Relaxed point defects in Cu2Al2TeS3 (C2)

Each is one defect in a periodic cell, named by the atoms that it adds and removes. Nearby atoms may have rearranged, and its site needn't be the most stable one. Unless it was free, the lattice is the bulk crystal's, which may come from another functional.

One interstitial C atom (Al12CCu12S18Te6), loosely relaxed in r2SCAN:
49
Lattice="3.6222 -8.2144 4.9291 3.6222 8.2144 4.9291 -4.8307 0 9.8501" pbc="T T T"
S 1.257 -3.942 3.621
S 1.183 1.573 3.63
Cu -0.472 0.054 4.257
Te 3.512 4.266 4.903
Te 3.654 -6.661 4.981
Te 3.532 -1.238 4.997
Cu 1.548 -2.763 5.612
Cu 1.567 2.771 5.599
S -0.11 -1.249 6.169
Al 4.188 -5.054 6.948
Al 4.194 5.726 6.903
Al 4.215 0.32 6.966
S 2.341 1.506 7.359
S 2.376 6.999 7.417
S 2.282 -3.927 7.455
Al 0.557 0.176 7.809
Al 0.468 -5.179 7.923
Al 0.551 5.729 7.901
S -1.227 1.395 8.435
S -1.289 -3.899 8.612
S 4.719 -1.015 8.731
Cu 3.324 2.645 9.105
Cu 3.125 -2.669 9.212
Cu -2.924 -0.035 9.167
Te 1.413 4.183 9.778
Te 1.13 -6.723 9.863
Te 1.121 -1.254 9.873
Cu -0.45 2.397 10.302
Cu -0.838 -2.739 10.598
Cu 5.27 0.15 10.649
S -1.562 4.276 10.62
S 3.549 -3.92 11.153
S -2.495 -1.201 11.152
S 3.542 1.572 11.181
Al 1.803 -5.217 11.827
Al 1.81 0.245 11.837
Al 1.708 5.725 11.835
S -0.033 1.479 12.338
S -0.137 6.965 12.337
S 0.004 -3.938 12.388
Al -1.822 -5.22 12.805
Al -1.906 0.265 12.804
S 2.387 -1.204 13.513
Cu 0.672 2.8 14.102
Cu 0.667 -2.701 14.401
Cu 2.774 0.009 15.483
S 1.134 1.571 16.059
C 0.697 -3.629 16.493
Al 1.513 -2.363 17.766

One interstitial C atom (Al12CCu12S18Te6, charge -2), loosely relaxed in r2SCAN:
49
Lattice="3.6222 -8.2144 4.9291 3.6222 8.2144 4.9291 -4.8307 0 9.8501" pbc="T T T"
S 1.246 -3.865 3.577
S 0.889 1.597 3.724
Cu -0.645 -0.001 4.275
Te 3.611 -6.67 4.942
Te 3.587 4.264 4.924
Cu 1.66 -2.564 5.491
Cu 1.584 2.78 5.57
S -0.132 -1.211 6.169
Al 4.181 0.254 6.835
Al 4.279 5.83 6.837
Al 4.074 -5.037 6.964
S 2.17 -3.871 7.33
S 2.391 7.006 7.342
S 2.373 1.53 7.36
Al 0.567 0.235 7.792
Al 0.6 5.72 7.846
Al 0.42 -5.157 7.856
S -1.231 1.441 8.399
S -1.27 -3.832 8.611
S 4.732 -1.127 8.568
Cu 3.117 -2.73 9.103
Cu -2.957 -0.037 9.071
Cu 3.275 2.773 9.096
Te 1.027 -6.667 9.846
Te 1.164 -1.26 9.806
Te 1.3 4.235 9.803
Cu -0.186 2.261 10.215
Cu 5.287 0.046 10.48
Cu -0.858 -2.599 10.637
S 3.549 -3.915 11.105
S -2.473 -0.997 11.135
S 3.654 1.577 11.082
S -1.741 3.033 11.571
Al 1.778 -5.167 11.806
Al 2.043 0.138 11.786
Al 1.706 5.763 11.836
S -0.193 6.898 12.282
S -0.039 -3.909 12.389
S 0.346 1.378 12.36
Al -1.97 0.894 12.596
Al -1.864 -5.21 12.803
S 2.507 -1.258 13.47
Cu 0.777 2.785 14.118
Cu 0.215 -3.204 14.589
Te -1.283 -1.015 14.576
Cu 2.744 -0.029 15.447
S 1.133 1.555 16.08
C 0.671 -3.833 16.368
Al 1.476 -2.604 17.62

One interstitial C atom (Al12CCu12S18Te6, charge -1, atomic moments summing to 0.6 μB), loosely relaxed in r2SCAN:
49
Lattice="3.6222 -8.2144 4.9291 3.6222 8.2144 4.9291 -4.8307 0 9.8501" pbc="T T T"
S 1.275 -3.927 3.622
S 1.163 1.579 3.633
Cu -0.471 0.045 4.263
Te 3.516 4.267 4.908
Te 3.647 -6.654 4.994
Te 3.569 -1.25 4.96
Cu 1.571 -2.731 5.619
Cu 1.574 2.765 5.596
S -0.118 -1.249 6.182
Al 4.187 -5.017 6.948
Al 4.211 0.283 6.95
Al 4.199 5.73 6.897
S 2.349 1.495 7.361
S 2.38 7.003 7.412
S 2.251 -3.925 7.461
Al 0.549 0.183 7.816
Al 0.454 -5.176 7.931
Al 0.551 5.732 7.91
S -1.222 1.412 8.459
S -1.307 -3.898 8.607
S 4.732 -1.023 8.729
Cu 3.345 2.659 9.085
Cu 3.127 -2.669 9.208
Cu -2.927 -0.02 9.17
Te 1.42 4.175 9.763
Te 1.133 -6.72 9.873
Te 1.126 -1.25 9.872
Cu -0.451 2.385 10.338
Cu -0.849 -2.723 10.584
Cu 5.266 0.147 10.639
S -1.53 4.28 10.693
S 3.55 -3.918 11.156
S -2.497 -1.181 11.163
S 3.548 1.586 11.175
Al 1.809 -5.212 11.844
Al 1.826 0.25 11.842
Al 1.677 5.719 11.82
S -0.01 -3.951 12.36
S -0.012 1.463 12.355
S -0.144 6.972 12.354
Al -1.823 -5.231 12.812
Al -1.911 0.287 12.832
S 2.417 -1.182 13.5
Cu 0.67 2.788 14.118
Cu 0.697 -2.785 14.311
Cu 2.782 0.009 15.492
S 1.13 1.561 16.069
C 0.601 -3.599 16.466
Al 1.493 -2.424 17.713

One interstitial C atom (Al24CCu24S36Te12, charge +2), loosely relaxed in r2SCAN:
97
Lattice="1.2068 8.2144 9.8541 -1.2068 8.2144 -9.8541 -12.075 5.4763 -0.008" pbc="T T T"
S -4.856 9.743 -8.58
S -10.884 12.483 -8.592
S -2.393 6.98 -7.398
S -8.446 9.706 -7.393
Al -4.341 11.198 -6.885
Al -10.286 13.926 -6.93
S -6.062 12.509 -6.2
S -12.036 15.233 -6.201
Cu -1.64 8.237 -5.616
Cu -7.688 10.959 -5.618
Te -3.626 9.69 -4.929
Te -9.663 12.435 -4.941
Cu -11.68 11 -4.329
Cu -5.605 8.239 -4.23
Cu -5.603 13.701 -4.242
Cu -11.649 16.461 -4.225
S -1.246 7.023 -3.654
S -7.278 9.748 -3.658
S -1.229 12.488 -3.647
S -7.253 15.221 -3.647
Al -3.001 5.727 -2.971
Al -9.026 8.448 -2.992
Al -2.992 11.211 -2.958
Al -9.038 13.976 -2.979
S -10.929 9.655 -2.618
S -4.827 6.986 -2.459
S -4.836 12.446 -2.458
S -10.881 15.193 -2.463
Al -0.699 2.961 -2.044
Al -0.644 8.47 -1.99
Al -6.695 11.232 -2.023
Al -0.609 13.93 -1.976
Al -6.647 16.68 -1.978
Al -6.637 5.725 -1.95
S -2.407 4.265 -1.302
S -8.405 7.05 -1.252
S -2.407 9.75 -1.278
S -8.448 12.511 -1.292
S -2.397 15.195 -1.312
S -8.406 17.95 -1.262
Cu -10.235 11.094 -1.017
Cu -4.048 2.733 -0.69
Cu -10.04 5.474 -0.704
Cu -4.046 8.223 -0.676
Cu -4.037 13.685 -0.68
Cu -10.064 16.428 -0.687
Te -0.054 1.36 -0.091
Te -6.026 4.196 0.013
Te -0.051 6.945 0.014
Te -6.024 9.74 0.005
Te -6.015 15.152 -0.015
Te -12.052 17.883 -0.018
Cu -2.037 5.469 0.668
Cu -8.077 8.42 0.664
S -10.178 9.539 0.68
Cu -1.942 10.935 0.689
Cu -7.996 13.71 0.687
Cu -2.054 16.362 0.658
Cu -8.021 19.17 0.687
S -3.662 7.016 1.284
S -3.58 12.479 1.269
S -9.658 15.214 1.273
C -8.891 9.914 1.609
Al -5.427 5.743 1.971
Al -11.812 8.196 2.019
Al -5.324 11.242 2.023
Al -11.384 13.915 1.986
Al -5.409 16.67 1.964
Al -11.439 19.407 1.951
S -7.273 7.003 2.438
S -1.293 4.239 2.472
S -1.166 9.671 2.455
S -7.076 12.581 2.5
Al -3.016 13.945 2.949
Al -9.068 16.672 2.945
Al -3.02 8.458 2.957
Al -8.794 11.27 3.059
S -4.788 9.733 3.65
S -10.744 12.391 3.582
S -4.747 15.26 3.644
S -10.842 17.95 3.611
Cu -0.37 5.477 4.228
Cu -6.45 8.205 4.242
Cu -0.417 10.946 4.225
Cu -6.371 13.783 4.325
Te -2.388 6.911 4.903
Te -2.401 12.412 4.913
Te -8.457 15.132 4.927
Te -8.408 9.655 4.995
Cu -4.398 10.968 5.608
Cu -10.438 13.634 5.551
S -0.019 9.694 6.165
S -6.044 12.496 6.244
Al -1.796 8.441 6.875
Al -7.795 11.202 6.946
S -3.609 9.707 7.375
S -9.642 12.446 7.377

One interstitial C atom (Al24CCu24S36Te12, charge +1, atomic moments summing to 0.6 μB), loosely relaxed in r2SCAN:
97
Lattice="1.2068 8.2144 9.8541 -1.2068 8.2144 -9.8541 -12.075 5.4763 -0.008" pbc="T T T"
S -4.866 9.744 -8.579
S -10.881 12.497 -8.587
S -2.392 6.978 -7.402
S -8.449 9.704 -7.384
Al -4.32 11.196 -6.891
Al -10.288 13.941 -6.919
S -6.052 12.501 -6.203
S -12.042 15.238 -6.217
Cu -1.638 8.239 -5.623
Cu -7.683 10.958 -5.611
Te -3.621 9.693 -4.927
Te -9.661 12.434 -4.942
Cu -11.701 11.015 -4.363
Cu -5.602 8.249 -4.218
Cu -5.605 13.695 -4.243
Cu -11.644 16.455 -4.235
S -1.252 7.03 -3.657
S -1.223 12.483 -3.654
S -7.282 9.747 -3.645
S -7.256 15.213 -3.638
Al -2.998 5.728 -2.966
Al -9.049 8.466 -2.98
Al -2.989 11.213 -2.958
Al -9.032 13.954 -2.964
S -10.952 9.67 -2.651
S -4.826 6.985 -2.454
S -4.841 12.436 -2.46
S -10.872 15.187 -2.469
Al -0.686 2.955 -2.043
Al -0.638 8.471 -1.988
Al -6.692 11.216 -1.998
Al -0.613 13.931 -1.983
Al -6.651 16.674 -1.969
Al -6.645 5.741 -1.937
S -2.402 4.263 -1.305
S -2.397 9.751 -1.284
S -8.45 12.494 -1.276
S -2.407 15.177 -1.318
S -8.414 7.061 -1.246
S -8.399 17.95 -1.237
Cu -10.238 11.077 -1.017
Cu -4.05 2.738 -0.691
Cu -10.055 5.494 -0.695
Cu -4.036 8.22 -0.676
Cu -4.043 13.673 -0.68
Cu -10.065 16.422 -0.686
Te -0.097 1.346 -0.103
Te -6.024 4.208 0.02
Te -0.044 6.944 0.005
Te -6.002 9.724 0.012
Te -6.015 15.149 -0.005
Te -12.049 17.885 -0.025
Cu -2.027 5.464 0.672
Cu -8.089 8.45 0.668
S -10.153 9.5 0.711
Cu -1.935 10.934 0.686
Cu -7.984 13.686 0.708
Cu -2.073 16.362 0.669
Cu -8.015 19.185 0.705
S -3.657 7.01 1.286
S -3.574 12.476 1.269
S -9.653 15.203 1.273
C -8.854 10.034 1.586
Al -11.436 19.415 1.94
Al -5.428 5.75 1.983
Al -11.725 8.237 1.954
Al -5.324 11.238 2.019
Al -11.382 13.902 1.982
Al -5.409 16.673 1.973
S -7.275 7.013 2.44
S -1.273 4.219 2.461
S -1.163 9.665 2.451
S -7.039 12.599 2.542
Al -3.013 13.947 2.946
Al -9.072 16.665 2.947
Al -3.02 8.455 2.955
Al -8.773 11.288 3.071
S -10.741 12.396 3.591
S -10.851 17.946 3.59
S -4.786 9.731 3.652
S -4.731 15.273 3.651
Cu -0.369 5.47 4.217
Cu -6.458 8.208 4.249
Cu -0.42 10.943 4.222
Cu -6.347 13.803 4.364
Te -2.388 6.904 4.899
Te -2.4 12.411 4.915
Te -8.455 15.133 4.938
Te -8.403 9.674 5.015
Cu -4.394 10.965 5.615
Cu -10.436 13.633 5.561
S -0.025 9.69 6.16
S -6.033 12.498 6.268
Al -1.793 8.429 6.876
Al -7.788 11.202 6.97
S -3.609 9.697 7.382
S -9.642 12.445 7.388
